Relaxed point defects in MgWO4 (P2/c)

Each is one defect in a periodic cell, named by the atoms that it adds and removes. Nearby atoms may have rearranged, and its site needn't be the most stable one. Unless it was free, the lattice is the bulk crystal's, which may come from another functional.

One interstitial Cl atom (ClMg16O64W16, charge -1), loosely relaxed in r2SCAN:
97
Lattice="9.3694 -5.6875 0.017 -9.3694 -5.6875 -0.017 0.1025 -5.6875 -9.8439" pbc="T T T"
O -0.848 -11.934 -9.561
O 3.803 -11.935 -9.558
O -5.6 -11.933 -9.536
O -0.915 -6.238 -9.536
O -1.091 -14.855 -9.388
O -5.723 -9.198 -9.323
O -1.025 -9.154 -9.345
O 3.558 -9.18 -9.296
Mg -2.26 -13.165 -8.68
W 4.799 -10.275 -8.652
W 0.086 -15.98 -8.648
Mg 2.494 -13.222 -8.639
W -4.499 -10.311 -8.605
W 0.161 -10.305 -8.639
Mg -2.18 -7.548 -8.638
Mg 2.461 -7.511 -8.633
O 1.31 -14.886 -7.918
O 1.339 -9.189 -7.882
O 6.003 -9.196 -7.869
O 5.869 -11.948 -7.798
O -3.331 -9.171 -7.843
O -3.562 -11.952 -7.697
O 1.155 -11.939 -7.739
O 1.123 -6.263 -7.726
O 3.774 -10.777 -7.159
O -5.58 -10.761 -7.055
O -0.896 -10.715 -7.12
O -0.913 -5.022 -7.083
O -1.104 -13.454 -6.968
O -5.74 -7.856 -7.008
O -1.079 -7.791 -6.907
O 3.569 -7.839 -6.88
W -4.494 -6.74 -6.308
W 0.096 -12.368 -6.22
Mg -6.909 -9.468 -6.237
Mg 2.46 -9.516 -6.188
W 0.125 -6.683 -6.171
W 4.752 -6.7 -6.151
Mg -2.232 -9.495 -6.149
Mg 7.033 -9.516 -6.092
O 1.259 -13.518 -5.483
O -3.36 -7.844 -5.458
O 6.016 -7.774 -5.464
O 1.296 -7.811 -5.417
O 5.628 -10.847 -5.275
O 1.089 -10.717 -5.258
O 1.145 -5.062 -5.269
O -3.586 -10.75 -5.24
O 3.584 -12.07 -4.928
O -0.967 -11.863 -4.731
O 3.754 -6.305 -4.588
O -0.93 -6.24 -4.633
O -5.832 -9.202 -4.481
O -1.118 -9.156 -4.455
O -1.005 -3.478 -4.524
O 3.424 -9.351 -4.384
Mg -7.042 -7.629 -3.785
W 4.333 -10.756 -3.69
W -4.631 -10.3 -3.711
W 0.056 -10.29 -3.702
Mg 2.43 -7.585 -3.695
Mg -2.278 -7.513 -3.732
Mg 7.171 -7.272 -3.749
W 0.1 -4.625 -3.729
Cl 6.051 -9.172 -3.113
O -3.418 -9.19 -3.007
O 1.3 -3.53 -2.951
O 0.828 -12.034 -2.9
O 1.274 -9.243 -2.907
O -3.648 -6.34 -2.864
O 1.095 -6.296 -2.809
O -6.218 -6.214 -2.754
O 5.779 -6.222 -2.77
O -1.027 -10.692 -2.176
O 3.705 -5.089 -2.187
O -0.918 -5.037 -2.168
O -1.138 -7.792 -2.012
O 3.527 -7.76 -1.98
O -1.204 -2.118 -1.951
O -5.175 -4.593 -1.824
O -5.641 -8.167 -1.728
Mg -2.364 -9.377 -1.256
W -4.771 -6.68 -1.284
W 0.068 -6.702 -1.265
W 0.003 -0.993 -1.252
Mg 2.458 -9.476 -1.185
W 4.748 -6.688 -1.236
Mg 2.401 -3.844 -1.225
Mg -2.229 -3.851 -1.113
O 1.262 -7.805 -0.503
O 5.931 -7.8 -0.466
O -3.421 -7.704 -0.533
O 1.23 -2.087 -0.531
O 1.024 -10.721 -0.362
O 5.703 -5 -0.373
O 1.074 -5.045 -0.343
O -3.503 -5.085 -0.168

One interstitial Cl atom (ClMg16O64W16, charge +3), loosely relaxed in r2SCAN:
97
Lattice="9.3694 -5.6875 0.017 -9.3694 -5.6875 -0.017 0.1025 -5.6875 -9.8439" pbc="T T T"
O -0.962 -6.249 -9.581
O -5.592 -11.992 -9.496
O -0.909 -11.948 -9.529
O 3.74 -12.005 -9.436
O -1.116 -9.154 -9.404
O -1.1 -14.904 -9.349
O -5.754 -9.252 -9.326
O 3.537 -9.215 -9.342
Mg -2.232 -13.273 -8.656
W 0.07 -10.274 -8.703
Mg 2.375 -7.52 -8.664
W 0.118 -16.002 -8.62
Mg 2.485 -13.338 -8.62
W -4.543 -10.365 -8.616
W 4.723 -10.312 -8.586
Mg -2.231 -7.515 -8.608
O 1.307 -14.889 -7.86
O -3.336 -9.278 -7.866
O 1.282 -9.222 -7.915
O 5.964 -9.231 -7.878
O 1.196 -12.012 -7.82
O -3.571 -12.054 -7.695
O 5.788 -11.984 -7.675
O 1.12 -6.263 -7.715
O -0.861 -10.742 -7.08
O -0.914 -5.083 -7.088
O -5.517 -10.783 -6.985
O 3.745 -10.761 -7.041
O -1.096 -13.464 -6.909
O 3.502 -7.889 -6.942
O -5.798 -7.844 -6.889
O -1.079 -7.805 -6.942
W 0.199 -12.368 -6.369
Mg 7.079 -9.605 -6.203
Mg -6.953 -9.517 -6.19
Mg 2.414 -9.479 -6.179
Mg -2.121 -9.346 -6.214
W 4.703 -6.812 -6.237
W -4.578 -6.747 -6.162
W 0.106 -6.705 -6.153
O 1.249 -13.447 -5.422
O -3.403 -7.884 -5.419
O 5.872 -7.92 -5.427
O 1.312 -7.815 -5.415
O -3.301 -10.887 -5.2
O 5.735 -10.807 -5.199
O 1.131 -10.739 -5.24
O 1.099 -5.076 -5.238
O -0.893 -11.814 -4.668
O -5.664 -6.33 -4.606
O -0.949 -6.315 -4.631
O 3.799 -6.215 -4.618
O -5.906 -9.214 -4.466
O -1.18 -3.606 -4.516
O -1.047 -9.202 -4.419
O 3.527 -9.22 -4.417
Cl -2.323 -11.549 -4.108
W 4.613 -10.437 -3.681
W 0.262 -10.2 -3.654
Mg 6.886 -8.131 -3.663
Mg -2.303 -7.558 -3.691
Mg -7.032 -7.526 -3.701
Mg 2.434 -7.506 -3.674
W 0.043 -4.668 -3.701
W -4.931 -10.341 -3.5
O -3.556 -9.318 -2.961
O 1.178 -3.486 -2.981
O 1.369 -9.078 -2.887
O 1.022 -11.905 -2.837
O 5.824 -9.406 -2.805
O -3.689 -6.381 -2.76
O 1.038 -6.276 -2.792
O 5.48 -6.288 -2.703
O -1.002 -5.072 -2.168
O -0.89 -10.648 -2.147
O -5.749 -5.144 -2.141
O -1.274 -2.054 -2.078
O -5.924 -7.86 -1.972
O -1.199 -7.827 -1.966
O 3.453 -4.971 -2.043
O 3.473 -7.809 -1.891
W -0.08 -0.971 -1.272
Mg -2.346 -9.5 -1.219
Mg 2.395 -9.509 -1.164
W -4.699 -6.782 -1.225
W 0.012 -6.726 -1.242
Mg -2.352 -3.91 -1.192
Mg 2.21 -3.671 -1.183
W 4.686 -6.782 -1.067
O -3.499 -7.889 -0.492
O 1.202 -7.815 -0.474
O 1.128 -2.079 -0.531
O 5.889 -7.906 -0.418
O 0.99 -5.035 -0.362
O 1.023 -10.756 -0.316
O -3.657 -5.139 -0.298
O 5.635 -5.103 -0.319

One interstitial Cl atom (ClMg16O64W16, atomic moments summing to 0.9 μB), loosely relaxed in r2SCAN:
97
Lattice="9.3694 -5.6875 0.017 -9.3694 -5.6875 -0.017 0.1025 -5.6875 -9.8439" pbc="T T T"
O -5.6 -11.939 -9.58
O -0.867 -11.932 -9.559
O 3.803 -11.928 -9.548
O -0.914 -6.24 -9.54
O -1.092 -14.861 -9.386
O -5.729 -9.204 -9.337
O -1.015 -9.153 -9.318
O 3.58 -9.162 -9.335
Mg -2.236 -13.187 -8.657
W 4.791 -10.274 -8.655
W 0.093 -15.985 -8.645
Mg 2.487 -13.221 -8.644
W -4.507 -10.312 -8.611
W 0.172 -10.315 -8.629
Mg -2.168 -7.548 -8.638
Mg 2.456 -7.506 -8.635
O 1.312 -14.889 -7.91
O -3.335 -9.181 -7.853
O 1.353 -9.191 -7.891
O 6.002 -9.201 -7.876
O 5.873 -11.958 -7.794
O -3.563 -11.964 -7.714
O 1.163 -11.95 -7.737
O 1.118 -6.265 -7.725
O -5.581 -10.764 -7.075
O 3.783 -10.777 -7.139
O -0.881 -10.731 -7.112
O -0.915 -5.032 -7.085
O -5.742 -7.864 -7.007
O -1.087 -13.479 -6.946
O -1.086 -7.802 -6.9
O 3.576 -7.832 -6.891
W -4.493 -6.762 -6.33
W 0.117 -12.383 -6.208
Mg -6.917 -9.481 -6.218
Mg -2.216 -9.513 -6.156
Mg 2.442 -9.486 -6.203
W 0.113 -6.685 -6.171
W 4.765 -6.706 -6.153
Mg 7.075 -9.494 -6.125
O -3.36 -7.837 -5.462
O 6.012 -7.79 -5.451
O 1.285 -13.508 -5.448
O 1.296 -7.805 -5.42
O -3.583 -10.752 -5.251
O 5.649 -10.83 -5.282
O 1.115 -10.724 -5.256
O 1.125 -5.058 -5.263
O -5.735 -6.419 -4.875
O -0.955 -11.867 -4.732
O 3.759 -6.301 -4.596
O -0.942 -6.245 -4.631
O -5.824 -9.211 -4.482
O -1.11 -9.169 -4.452
O -1.044 -3.474 -4.498
O 3.451 -9.302 -4.415
W 4.386 -10.694 -3.788
Mg 7.196 -7.3 -3.755
W -4.623 -10.306 -3.714
W 0.071 -10.303 -3.712
Mg -7.005 -7.617 -3.704
Mg 2.417 -7.55 -3.695
Mg -2.274 -7.527 -3.727
W 0.083 -4.624 -3.727
O -3.415 -9.19 -3.001
Cl 6.017 -9.16 -3.033
O 0.836 -12.069 -2.901
O 1.279 -9.238 -2.92
O -3.69 -6.335 -2.856
O 1.285 -3.539 -2.95
O 1.076 -6.296 -2.804
O 5.785 -6.233 -2.77
O -6.285 -5.912 -2.733
O -1.006 -10.717 -2.182
O -0.936 -5.052 -2.168
O 3.717 -5.076 -2.179
O -1.162 -7.801 -1.997
O 3.518 -7.758 -1.97
O -5.736 -8.074 -1.882
O -1.207 -2.14 -1.938
O -5.226 -4.615 -1.837
Mg -2.325 -9.438 -1.268
W -4.731 -6.728 -1.277
W 0.049 -6.702 -1.263
Mg 2.392 -9.432 -1.178
W 4.75 -6.684 -1.235
Mg 2.396 -3.842 -1.23
W -0.001 -1.009 -1.25
Mg -2.18 -3.869 -1.078
O -3.46 -7.756 -0.524
O 1.245 -7.802 -0.495
O 5.924 -7.794 -0.452
O 1.235 -2.095 -0.529
O 1.024 -10.727 -0.358
O 5.709 -5.005 -0.361
O 1.066 -5.053 -0.344
O -3.522 -5.091 -0.207

One interstitial Cl atom (ClMg16O64W16, charge +2, atomic moments summing to 0.9 μB), loosely relaxed in r2SCAN:
97
Lattice="9.3694 -5.6875 0.017 -9.3694 -5.6875 -0.017 0.1025 -5.6875 -9.8439" pbc="T T T"
O -5.6 -12 -9.532
O -0.903 -11.976 -9.512
O 3.776 -11.999 -9.472
O -0.928 -6.262 -9.532
O -5.772 -9.244 -9.359
O -1.114 -9.188 -9.36
O -1.108 -14.895 -9.348
O 3.569 -9.228 -9.337
W 0.09 -10.306 -8.667
W 0.092 -15.995 -8.599
Mg 2.5 -13.309 -8.634
Mg -2.252 -13.246 -8.614
W -4.582 -10.37 -8.633
W 4.768 -10.329 -8.591
Mg -2.251 -7.506 -8.639
Mg 2.399 -7.543 -8.637
O 1.298 -14.881 -7.867
O -3.389 -9.255 -7.892
O 1.3 -9.232 -7.895
O 1.211 -12.006 -7.772
O 5.969 -9.217 -7.848
O -3.618 -12.013 -7.662
O 5.791 -11.977 -7.679
O 1.11 -6.269 -7.694
O -5.677 -10.815 -7.096
O -0.832 -10.761 -7.074
O -0.926 -5.045 -7.065
O 3.753 -10.767 -7.044
O -1.086 -13.481 -6.881
O -5.778 -7.861 -6.892
O 3.48 -7.883 -6.913
O -1.104 -7.775 -6.949
W 0.242 -12.433 -6.286
Mg -2.181 -9.306 -6.277
Mg -6.963 -9.524 -6.176
Mg 2.398 -9.518 -6.158
W -4.6 -6.724 -6.158
W 4.608 -6.737 -6.194
Mg 7.088 -9.515 -6.141
W 0.097 -6.696 -6.144
O 1.334 -13.535 -5.427
O -3.384 -7.823 -5.412
O 1.265 -7.842 -5.404
O 5.849 -7.819 -5.373
O -3.828 -10.587 -5.326
O 1.099 -10.804 -5.228
O 5.745 -10.758 -5.209
O 1.061 -5.07 -5.23
Cl -2.294 -11.379 -4.919
O -5.65 -6.312 -4.608
O -0.964 -6.311 -4.611
O 3.682 -6.266 -4.593
O -0.759 -12.171 -4.511
O -5.922 -9.222 -4.411
O -1.068 -9.25 -4.447
O 3.516 -9.227 -4.416
O -1.205 -3.558 -4.426
W 4.684 -10.374 -3.676
Mg -2.307 -7.554 -3.679
Mg 2.382 -7.551 -3.663
Mg -6.995 -7.546 -3.679
W 0.01 -4.657 -3.68
W -4.83 -10.324 -3.552
W 0.173 -10.332 -3.627
Mg 6.96 -7.763 -3.542
O -3.502 -9.276 -2.957
O 5.885 -9.294 -2.871
O 1.3 -9.187 -2.907
O 1.19 -3.521 -2.947
O -3.663 -6.336 -2.773
O 1.028 -6.302 -2.777
O 1.088 -11.942 -2.741
O 5.612 -6.308 -2.747
O -0.971 -10.744 -2.176
O -5.699 -5.114 -2.144
O -1.01 -5.091 -2.142
O -5.886 -7.876 -1.971
O -1.188 -7.852 -1.972
O 3.57 -5.063 -2.049
O 3.481 -7.837 -1.926
O -1.2 -2.126 -1.946
Mg -2.337 -9.51 -1.224
Mg 2.382 -9.527 -1.184
W -4.682 -6.761 -1.239
W 4.69 -6.764 -1.153
W 0.014 -6.74 -1.229
Mg -2.338 -3.875 -1.198
Mg 2.281 -3.761 -1.187
W -0.006 -1.012 -1.204
O -3.481 -7.861 -0.489
O 5.895 -7.881 -0.461
O 1.211 -7.841 -0.484
O 1.183 -2.139 -0.479
O 1.011 -10.757 -0.307
O -3.661 -5.12 -0.305
O 1.004 -5.07 -0.349
O 5.684 -5.093 -0.308

One interstitial Cl atom (ClMg40O160W40, charge +1), relaxed in r2SCAN:
241
Lattice="-14.1054 0 4.8965 -4.531 0 -14.7743 -9.3182 -11.3749 -4.9389" pbc="T T T"
W -13.867 -10.334 -18.482
O -12.665 -9.226 -17.743
O -19.578 -10.755 -16.941
O -14.891 -10.766 -16.936
Mg -16.235 -9.507 -16.029
Mg -11.55 -9.511 -16.027
W -13.895 -6.744 -16.022
O -12.693 -7.852 -15.282
O -17.37 -7.828 -15.289
O -22.245 -10.763 -15.119
O -17.57 -10.765 -15.12
O -12.882 -10.772 -15.094
O -12.885 -5.099 -15.104
O -8.202 -5.081 -15.104
O -14.92 -6.313 -14.476
O -10.227 -6.292 -14.463
O -5.546 -0.6 -14.472
O -24.466 -9.219 -14.3
O -19.801 -9.224 -14.317
O -15.108 -9.224 -14.307
O -10.434 -3.537 -14.297
W -23.268 -10.339 -13.57
W -18.604 -10.335 -13.578
W -13.933 -10.35 -13.561
Mg -16.259 -7.555 -13.561
Mg -20.936 -7.55 -13.575
Mg -11.572 -7.535 -13.585
W -13.91 -4.669 -13.556
W -9.229 -4.64 -13.558
Mg -11.593 -1.889 -13.544
Mg -6.878 -1.861 -13.542
O -12.709 -9.256 -12.818
O -22.071 -9.226 -12.834
O -17.411 -9.212 -12.842
O -12.713 -3.557 -12.814
O -8.026 -3.531 -12.821
O -22.288 -6.308 -12.661
O -17.591 -6.276 -12.66
O -12.91 -6.318 -12.645
O -8.196 -6.277 -12.644
O -8.228 -0.605 -12.644
O -15.031 -10.795 -12.062
O -24.306 -10.768 -12.027
O -19.629 -10.758 -12.031
O -19.624 -5.055 -12.025
O -14.943 -5.096 -12.011
O -10.246 -5.065 -12.01
O -24.508 -7.842 -11.85
O -19.82 -7.815 -11.857
O -10.414 -7.795 -11.88
O -15.131 -7.851 -11.831
O -15.122 -2.161 -11.829
O -10.463 -2.146 -11.837
O -5.764 -2.148 -11.825
Mg -11.49 -9.343 -11.177
Mg -20.941 -9.484 -11.126
Mg -16.321 -9.494 -11.129
W -23.306 -6.733 -11.113
W -18.624 -6.703 -11.114
W -13.934 -6.736 -11.092
W -9.21 -6.699 -11.097
Mg -20.962 -3.838 -11.085
Mg -16.275 -3.818 -11.11
Mg -11.598 -3.823 -11.095
Mg -6.913 -3.809 -11.097
W -13.93 -1.038 -11.093
W -9.266 -1.034 -11.101
W -4.563 -1.04 -11.085
O -22.1 -7.836 -10.374
O -17.432 -7.817 -10.373
O -12.712 -7.84 -10.355
O -17.425 -2.151 -10.362
O -8.068 -2.154 -10.372
O -12.733 -2.149 -10.353
O -13.227 -10.661 -10.285
O -17.625 -10.761 -10.202
O -22.28 -10.749 -10.244
O -17.614 -5.061 -10.195
O -12.938 -5.085 -10.188
O -8.247 -5.07 -10.185
O -19.649 -6.274 -9.567
O -14.965 -6.311 -9.551
O -10.277 -6.295 -9.562
O -14.964 -0.608 -9.55
O -10.288 -0.609 -9.552
O -5.608 -0.61 -9.549
O -24.517 -9.194 -9.421
O -19.837 -9.219 -9.4
O -15.269 -9.219 -9.359
O -19.841 -3.522 -9.388
O -15.164 -3.544 -9.381
O -10.49 -3.543 -9.376
O -5.794 -3.526 -9.37
O -10.274 -9.116 -9.349
W -23.298 -10.288 -8.716
W -18.65 -10.336 -8.651
Mg -20.969 -7.539 -8.667
Mg -6.985 -1.87 -8.673
Mg -11.609 -7.551 -8.631
Mg -16.337 -7.527 -8.64
W -13.966 -4.654 -8.64
W -9.302 -4.662 -8.635
W -18.639 -4.629 -8.648
Mg -16.299 -1.866 -8.64
Mg -11.618 -1.874 -8.639
W -14.169 -10.343 -8.533
O -12.835 -9.297 -7.93
O -22.091 -9.208 -7.943
O -17.476 -9.21 -7.894
O -8.104 -3.552 -7.901
O -17.443 -3.522 -7.899
O -12.765 -3.546 -7.901
O -17.639 -6.272 -7.73
O -12.962 -6.31 -7.726
O -8.279 -6.31 -7.718
O -17.643 -0.607 -7.734
O -12.955 -0.617 -7.73
O -8.291 -0.613 -7.728
O -3.65 -0.649 -7.669
O -19.672 -10.759 -7.1
O -24.227 -10.737 -7.133
O -10.249 -10.722 -7.126
O -19.672 -5.056 -7.101
O -14.994 -5.075 -7.092
O -10.318 -5.095 -7.089
O -15.127 -10.75 -7.019
O -5.948 -2.183 -6.951
O -10.513 -7.851 -6.91
O -19.857 -7.805 -6.937
O -15.206 -7.829 -6.92
O -10.511 -2.15 -6.917
O -15.184 -2.143 -6.912
Mg -20.964 -9.454 -6.211
Mg -11.657 -9.526 -6.195
W -18.67 -6.69 -6.184
W -13.996 -6.725 -6.179
W -9.303 -6.746 -6.174
Mg -16.322 -3.802 -6.173
Mg -11.649 -3.832 -6.189
Mg -7.001 -3.846 -6.177
W -4.772 -1.091 -6.195
W -13.975 -1.039 -6.181
W -9.311 -1.039 -6.179
Mg -16.406 -9.44 -6.135
O -12.802 -7.852 -5.452
O -22.117 -7.809 -5.461
O -17.478 -7.801 -5.426
O -8.103 -7.847 -5.423
O -3.625 -2.252 -5.445
O -12.778 -2.153 -5.445
O -8.135 -2.163 -5.424
O -17.463 -2.133 -5.432
O -22.266 -10.75 -5.301
O -17.67 -10.763 -5.265
O -13.021 -10.78 -5.282
O -17.667 -5.051 -5.27
O -12.986 -5.08 -5.268
O -8.304 -5.102 -5.259
Cl -2.286 -0.002 -4.924
O -19.698 -6.271 -4.637
O -15.017 -6.292 -4.628
O -10.336 -6.321 -4.626
O -14.982 -0.592 -4.615
O -10.332 -0.609 -4.631
O -5.74 -0.621 -4.598
O -19.869 -9.21 -4.472
O -15.225 -9.22 -4.451
O -10.541 -9.239 -4.463
O -10.525 -3.572 -4.47
O -5.885 -3.563 -4.435
O -15.202 -3.52 -4.443
Mg -11.597 -1.933 -3.762
W -23.235 -10.28 -3.703
W -18.692 -10.334 -3.718
W -14.027 -10.333 -3.715
Mg -11.681 -7.57 -3.723
Mg -6.985 -7.564 -3.697
Mg -21.002 -7.527 -3.72
Mg -16.354 -7.541 -3.707
W -9.333 -4.683 -3.712
W -4.689 -4.674 -3.696
W -18.7 -4.626 -3.723
W -14.008 -4.647 -3.717
Mg -7.039 -1.918 -3.685
Mg -16.346 -1.845 -3.7
O -17.492 -9.222 -2.98
O -12.819 -9.23 -2.983
O -8.146 -3.568 -2.96
O -17.49 -3.521 -2.985
O -12.797 -3.543 -2.977
O -22.056 -9.192 -2.947
O -3.484 -3.579 -2.912
O -12.875 -0.622 -2.878
O -17.685 -6.278 -2.808
O -13.009 -6.297 -2.804
O -8.331 -6.317 -2.795
O -8.33 -0.613 -2.797
O -3.779 -0.636 -2.766
O -19.711 -10.759 -2.168
O -19.724 -5.063 -2.178
O -15.041 -5.063 -2.17
O -10.364 -5.101 -2.166
O -5.702 -5.096 -2.149
O -10.56 -7.851 -1.996
O -19.899 -7.821 -1.996
O -15.238 -7.826 -1.995
O -10.526 -2.163 -2.004
O -5.913 -2.164 -1.954
O -15.167 -2.074 -1.965
W -13.831 -1.03 -1.363
Mg -16.385 -9.498 -1.258
W -18.701 -6.71 -1.262
W -14.037 -6.718 -1.256
Mg -16.394 -3.819 -1.265
Mg -11.665 -3.846 -1.257
Mg -21.018 -9.504 -1.224
Mg -7.034 -3.835 -1.23
W -4.707 -1.084 -1.181
W -9.352 -1.036 -1.246
O -17.513 -7.829 -0.52
O -12.73 -2.155 -0.54
O -8.166 -2.153 -0.496
O -3.487 -2.178 -0.476
O -22.396 -10.762 -0.348
O -17.726 -5.076 -0.334
O -13.038 -5.061 -0.345
O -19.757 -6.303 0.288
O -15.066 -6.288 0.292
O -10.378 -0.612 0.304
O -5.724 -0.623 0.348
O -14.767 -0.716 0.394
O -10.571 -3.556 0.476
O -15.293 -3.533 0.46
W -14.069 -4.637 1.196
Mg -11.682 -1.88 1.233
Mg -16.515 -2.032 1.285
O -12.872 -3.521 1.935
O -8.374 -0.615 2.134
O -12.969 -0.577 2.169
O -15.294 -2.115 2.923
W -14.066 -1.023 3.664
